Relaxed surfaces of Fe6CoRh2 (I4/mmm)

Miller indices refer to the conventional cell with roughly a = 2.9 Å, c = 26.7 Å. A slab's termination, or an adsorbate's site, needn't be the most stable one. Unless it was free, the lattice is the bulk crystal's, which may come from another functional.

A (109) slab (5 Co, 30 Fe and 10 Rh atoms, net moment 109.1 μB), relaxed in r2SCAN:
45
Lattice="2.8958 0 0 -1.4479 18.6443 0 0 0 22.7958" pbc="T T F"
Fe 1.448 8.352 7.141
Fe 0 1.986 7.17
Fe 0 6.263 7.186
Rh 1.448 4.14 7.27
Rh 0 10.5 7.32
Fe 1.448 12.589 7.316
Fe 0 18.534 7.315
Fe 0 14.617 7.426
Co 1.448 16.573 7.45
Fe 1.448 6.298 9.227
Fe 0 -0.001 9.318
Rh 1.448 2.102 9.292
Fe 0 4.241 9.298
Rh 0 8.414 9.266
Fe 1.448 10.546 9.346
Fe 0 12.6 9.386
Co 1.448 14.582 9.4
Fe 0 16.583 9.36
Rh 1.448 0.1 11.432
Fe 0 2.226 11.429
Fe 1.448 4.274 11.367
Rh 0 6.401 11.364
Fe 1.448 8.52 11.383
Fe 0 10.578 11.406
Co 1.448 12.573 11.398
Fe 0 14.567 11.39
Fe 1.448 16.626 11.413
Fe 0 8.562 13.436
Co 1.448 10.563 13.396
Fe 0 12.545 13.41
Fe 1.448 14.599 13.45
Fe 1.448 2.26 13.498
Rh 0 4.399 13.503
Fe 1.448 6.502 13.478
Rh 0 16.731 13.53
Fe 0 0.203 13.568
Co 1.448 8.572 15.345
Fe 0 10.528 15.37
Rh 0 2.361 15.526
Fe 0 6.611 15.481
Fe 1.448 12.556 15.48
Rh 0 14.645 15.476
Fe 1.448 0.237 15.609
Fe 1.448 4.515 15.626
Fe 1.448 16.793 15.654

A (110) slab (5 Co, 30 Fe and 10 Rh atoms, net moment 109 μB), relaxed in r2SCAN:
45
Lattice="4.0952 0 0 -2.0476 13.3344 0 0 0 22.5305" pbc="T T F"
Fe 0 5.932 7.143
Fe 2.048 7.403 7.143
Fe 0 2.847 7.158
Rh 2.048 4.382 7.192
Rh 0 8.953 7.192
Fe 2.048 10.487 7.158
Co 0 0 7.326
Fe 2.048 1.351 7.255
Fe 0 11.984 7.255
Fe 0 1.409 9.239
Fe 2.048 2.859 9.203
Rh 0 4.396 9.208
Fe 2.048 5.953 9.177
Fe 0 7.381 9.177
Rh 2.048 8.939 9.208
Fe 0 10.475 9.203
Fe 2.048 11.925 9.239
Co 2.048 0 9.264
Co 0 0 11.265
Fe 2.048 1.403 11.265
Fe 0 2.868 11.265
Rh 2.048 4.404 11.265
Fe 0 5.951 11.265
Fe 2.048 7.384 11.265
Rh 0 8.93 11.265
Fe 2.048 10.466 11.265
Fe 0 11.932 11.265
Co 2.048 0 13.266
Fe 0 1.409 13.291
Fe 2.048 2.859 13.328
Rh 0 4.396 13.323
Rh 2.048 8.939 13.323
Fe 0 10.475 13.328
Fe 2.048 11.925 13.291
Fe 2.048 5.953 13.354
Fe 0 7.381 13.354
Co 0 0 15.204
Fe 2.048 1.351 15.275
Rh 2.048 4.382 15.338
Rh 0 8.953 15.338
Fe 0 11.984 15.275
Fe 0 2.847 15.372
Fe 0 5.932 15.387
Fe 2.048 7.403 15.387
Fe 2.048 10.487 15.372

A (107) slab (5 Co, 30 Fe and 10 Rh atoms, net moment 108.9 μB), relaxed in r2SCAN with the first 16 atoms held:
45
Lattice="2.8958 0 0 -1.4479 16.749 0 0 0 25.5966" pbc="T T F"
Fe 0 4.707 10.878
Co 1.448 2.731 11.194
Fe 0 0.754 11.51
Fe 0 15.466 11.781
Rh 1.448 13.363 12.001
Fe 0 11.243 12.208
Fe 1.448 9.215 12.486
Rh 0 7.095 12.693
Fe 1.448 4.992 12.913
Fe 0 2.955 13.184
Co 1.448 0.978 13.5
Fe 1.448 15.75 13.816
Fe 0 13.714 14.086
Rh 1.448 11.611 14.306
Fe 0 9.491 14.514
Fe 1.448 7.463 14.791
Fe 1.448 2.299 7.309
Rh 0 0.203 7.471
Fe 0 14.806 7.576
Fe 1.448 12.735 7.857
Rh 0 10.637 8.155
Fe 1.448 8.481 8.272
Fe 0 6.4 8.632
Co 1.448 4.442 8.93
Fe 0 2.51 9.23
Fe 1.448 0.47 9.47
Rh 1.448 15.098 9.678
Fe 0 13.003 9.881
Fe 1.448 10.964 10.16
Rh 0 8.833 10.369
Fe 1.448 6.742 10.603
Rh 0 5.362 15.017
Fe 1.448 3.248 15.229
Fe 0 1.211 15.499
Co 0 15.996 15.781
Fe 1.448 14.002 16.088
Fe 0 11.93 16.384
Rh 1.448 9.824 16.589
Fe 0 7.75 16.822
Fe 1.448 5.694 17.119
Rh 0 3.554 17.234
Fe 1.448 1.491 17.546
Fe 1.448 16.217 17.732
Co 0 14.246 17.969
Fe 1.448 12.314 18.257

A (103) slab (4 Co, 24 Fe and 8 Rh atoms, net moment 87.7 μB), relaxed in r2SCAN:
36
Lattice="2.8958 0 0 -1.4479 14.024 0 0 0 24.4971" pbc="T T F"
Fe 0 4.821 7.29
Fe 1.448 9.618 7.37
Fe 0 13.988 7.364
Rh 1.448 2.874 8.089
Rh 0 7.663 8.114
Co 1.448 12.228 8.22
Fe 0 0.947 9.009
Fe 1.448 5.719 8.994
Fe 0 10.473 9.112
Fe 0 3.85 9.91
Fe 1.448 8.604 9.956
Fe 0 13.107 9.958
Rh 1.448 1.937 10.876
Rh 0 6.692 10.884
Co 1.448 11.334 10.916
Fe 0 0.025 11.774
Fe 1.448 4.77 11.763
Fe 0 9.555 11.8
Fe 0 2.975 12.734
Fe 1.448 7.72 12.723
Fe 0 12.214 12.697
Rh 1.448 1.054 13.614
Rh 0 5.809 13.621
Co 1.448 10.436 13.581
Fe 0 8.663 14.539
Fe 1.448 13.165 14.541
Fe 1.448 3.896 14.587
Fe 0 11.297 15.385
Fe 0 2.027 15.503
Fe 1.448 6.799 15.488
Co 1.448 9.542 16.277
Rh 1.448 0.082 16.383
Rh 0 4.871 16.408
Fe 0 7.781 17.134
Fe 1.448 12.152 17.127
Fe 1.448 2.925 17.207

A (105) slab (10 Co, 60 Fe and 20 Rh atoms, net moment 218.8 μB), relaxed in r2SCAN:
90
Lattice="2.8958 0 0 0 30.3457 0 0 0 27.0645" pbc="T T F"
Co 0 30.312 7.415
Fe 0 6.654 7.553
Fe 1.448 21.885 7.583
Fe 1.448 28.46 7.92
Fe 0 13.266 7.962
Rh 1.448 4.6 8.051
Rh 0 19.827 8.066
Fe 1.448 11.268 8.346
Fe 0 2.474 8.435
Fe 0 26.457 8.359
Fe 1.448 17.716 8.472
Rh 0 9.249 8.85
Rh 1.448 24.451 8.879
Fe 0 15.7 9.114
Fe 1.448 0.533 9.181
Fe 1.448 7.199 9.396
Fe 0 22.406 9.433
Co 1.448 13.79 9.763
Co 0 28.949 9.818
Fe 0 5.211 9.979
Fe 1.448 20.411 10.004
Fe 0 11.862 10.327
Fe 1.448 27.049 10.347
Rh 1.448 3.13 10.504
Rh 0 18.32 10.505
Fe 1.448 9.88 10.827
Fe 0 25.07 10.859
Fe 0 1.118 11.121
Fe 1.448 16.284 11.051
Rh 0 7.845 11.422
Rh 1.448 23.035 11.463
Fe 0 14.31 11.682
Fe 1.448 29.491 11.715
Fe 1.448 5.788 11.95
Fe 0 20.976 11.984
Co 1.448 12.403 12.254
Co 0 27.576 12.298
Fe 0 3.833 12.538
Fe 1.448 19.013 12.546
Fe 0 10.494 12.832
Fe 1.448 25.678 12.863
Rh 1.448 1.79 13.108
Rh 0 16.953 13.061
Fe 1.448 8.527 13.403
Fe 0 23.707 13.444
Fe 1.448 14.903 13.62
Fe 0 30.083 13.661
Rh 0 6.475 13.956
Rh 1.448 21.657 14.003
Fe 0 12.933 14.201
Fe 1.448 28.116 14.232
Fe 1.448 4.432 14.527
Fe 0 19.598 14.519
Co 1.448 11.034 14.766
Co 0 26.207 14.81
Fe 0 2.477 15.115
Fe 1.448 17.634 15.081
Fe 0 9.12 15.349
Fe 1.448 24.3 15.382
Rh 1.448 0.419 15.643
Rh 0 15.575 15.602
Fe 1.448 7.147 15.943
Fe 0 22.327 16.013
Fe 1.448 13.54 16.205
Fe 0 28.731 16.238
Rh 0 5.134 16.56
Rh 1.448 20.291 16.559
Fe 0 11.561 16.718
Fe 1.448 26.749 16.737
Fe 1.448 3.054 17.085
Fe 0 18.199 17.06
Co 1.448 9.661 17.246
Co 0 24.82 17.302
Fe 1.448 16.204 17.631
Fe 0 1.066 17.668
Fe 0 7.732 17.883
Fe 1.448 22.91 17.95
Rh 0 14.16 18.185
Rh 1.448 29.361 18.214
Fe 1.448 5.79 18.629
Fe 0 20.894 18.593
Fe 1.448 12.153 18.706
Fe 0 27.343 18.719
Rh 0 3.664 19.013
Rh 1.448 18.783 18.998
Fe 0 10.15 19.145
Fe 1.448 25.344 19.103
Fe 1.448 1.61 19.511
Fe 0 16.726 19.481
Co 1.448 8.299 19.65

A (112) slab (6 Co, 36 Fe and 12 Rh atoms, net moment 130.7 μB), relaxed in r2SCAN:
54
Lattice="4.0952 0 0 0 13.4907 0 0 0 26.2638" pbc="T T F"
Fe 0 7.127 7.242
Rh 2.048 8.626 7.476
Fe 0 10.138 7.657
Fe 2.048 11.556 7.964
Co 0 12.868 8.25
Fe 2.048 0.709 8.367
Fe 0 2.178 8.481
Rh 2.048 3.672 8.74
Fe 0 5.187 8.902
Fe 2.048 6.626 9.039
Rh 0 8.218 9.428
Fe 2.048 9.747 9.672
Fe 0 11.176 9.923
Co 2.048 12.562 10.163
Fe 0 0.465 10.347
Fe 2.048 1.902 10.523
Rh 0 3.406 10.751
Fe 2.048 4.949 10.94
Fe 0 6.354 11.177
Rh 2.048 7.886 11.429
Fe 0 9.415 11.699
Fe 2.048 10.87 11.934
Co 0 12.252 12.14
Fe 2.048 0.144 12.358
Fe 0 1.601 12.572
Rh 2.048 3.121 12.793
Fe 0 4.645 13.03
Fe 2.048 6.049 13.234
Rh 0 7.573 13.471
Fe 2.048 9.093 13.691
Fe 0 10.55 13.906
Co 2.048 11.932 14.124
Fe 0 13.314 14.33
Fe 2.048 1.278 14.565
Rh 0 2.808 14.835
Fe 2.048 4.339 15.087
Fe 0 5.745 15.324
Rh 2.048 7.287 15.512
Fe 0 8.792 15.74
Fe 2.048 10.229 15.917
Co 0 11.622 16.101
Fe 2.048 13.008 16.34
Fe 0 0.947 16.592
Rh 2.048 2.475 16.836
Fe 0 4.068 17.225
Fe 2.048 5.507 17.362
Rh 0 7.022 17.524
Fe 2.048 8.515 17.782
Fe 0 9.984 17.897
Co 2.048 11.316 18.014
Fe 0 12.628 18.3
Fe 2.048 0.556 18.606
Rh 0 2.068 18.788
Fe 2.048 3.566 19.022

A (219) slab (9 Co, 54 Fe and 18 Rh atoms, net moment 197.4 μB), relaxed in r2SCAN:
81
Lattice="6.4751 0 0 -1.9425 14.5522 0 0 0 23.9315" pbc="T T F"
Fe 5.118 6.897 7.234
Fe 4.456 11.866 7.233
Rh 3.19 5.216 7.327
Fe 0.546 8.571 7.288
Rh 2.541 10.188 7.297
Fe 5.766 1.963 7.39
Fe 1.215 3.585 7.366
Fe -0.083 13.57 7.368
Co 3.844 0.479 7.463
Fe 2.604 7.51 8.289
Fe 4.557 9.11 8.314
Rh -0.014 10.82 8.337
Fe 1.963 12.468 8.308
Fe 5.209 4.17 8.36
Rh 0.637 5.852 8.354
Fe 3.911 14.06 8.388
Co 1.307 1.067 8.472
Fe 3.26 2.565 8.465
Fe 0.006 8.052 9.547
Fe 3.247 0.014 9.629
Co 5.185 1.554 9.643
Fe 0.652 3.104 9.644
Fe 2.595 4.681 9.626
Rh 4.529 6.364 9.585
Fe 1.944 9.612 9.583
Rh 3.884 11.312 9.575
Fe -0.64 12.982 9.58
Fe 3.893 8.567 10.734
Fe 0.655 0.545 10.781
Co 2.597 2.079 10.806
Fe 4.543 3.613 10.799
Fe 0.004 5.222 10.774
Rh 1.947 6.889 10.765
Fe -0.643 10.153 10.764
Rh 1.306 11.826 10.765
Fe 3.253 13.484 10.768
Fe 1.291 9.084 11.944
Fe 4.537 1.057 11.953
Co 0 2.593 11.966
Fe 1.938 4.129 11.978
Fe 3.885 5.73 11.976
Rh -0.652 7.405 11.96
Fe 3.241 10.654 11.987
Rh -1.291 12.334 11.971
Fe 0.647 14.008 11.956
Fe 1.932 1.573 13.133
Co 3.878 3.107 13.125
Fe 5.82 4.641 13.15
Fe 1.279 6.254 13.163
Rh 3.227 7.913 13.167
Fe 5.176 9.586 13.167
Fe 0.64 11.172 13.197
Rh 2.586 12.849 13.166
Fe 4.529 14.516 13.157
Fe 3.88 0.505 14.305
Fe 5.823 2.082 14.287
Co 1.29 3.632 14.289
Fe 3.228 5.172 14.302
Fe 2.589 10.126 14.349
Rh 0.003 13.375 14.347
Fe 5.172 6.756 14.351
Rh 0.649 8.426 14.356
Fe 4.526 11.686 14.384
Fe 3.215 2.621 15.467
Co 5.168 4.119 15.46
Fe 0.621 5.678 15.544
Fe 1.266 1.016 15.572
Fe 2.569 7.27 15.624
Rh 4.547 8.919 15.594
Fe -0.024 10.629 15.618
Fe 1.928 12.228 15.643
Rh 3.895 13.886 15.577
Fe 0.709 3.224 16.541
Co 2.631 4.707 16.468
Fe 5.26 1.601 16.566
Fe 4.615 6.168 16.564
Rh 1.992 9.55 16.635
Fe 3.987 11.168 16.644
Rh 1.343 14.522 16.605
Fe 0.077 7.872 16.699
Fe -0.586 12.841 16.697
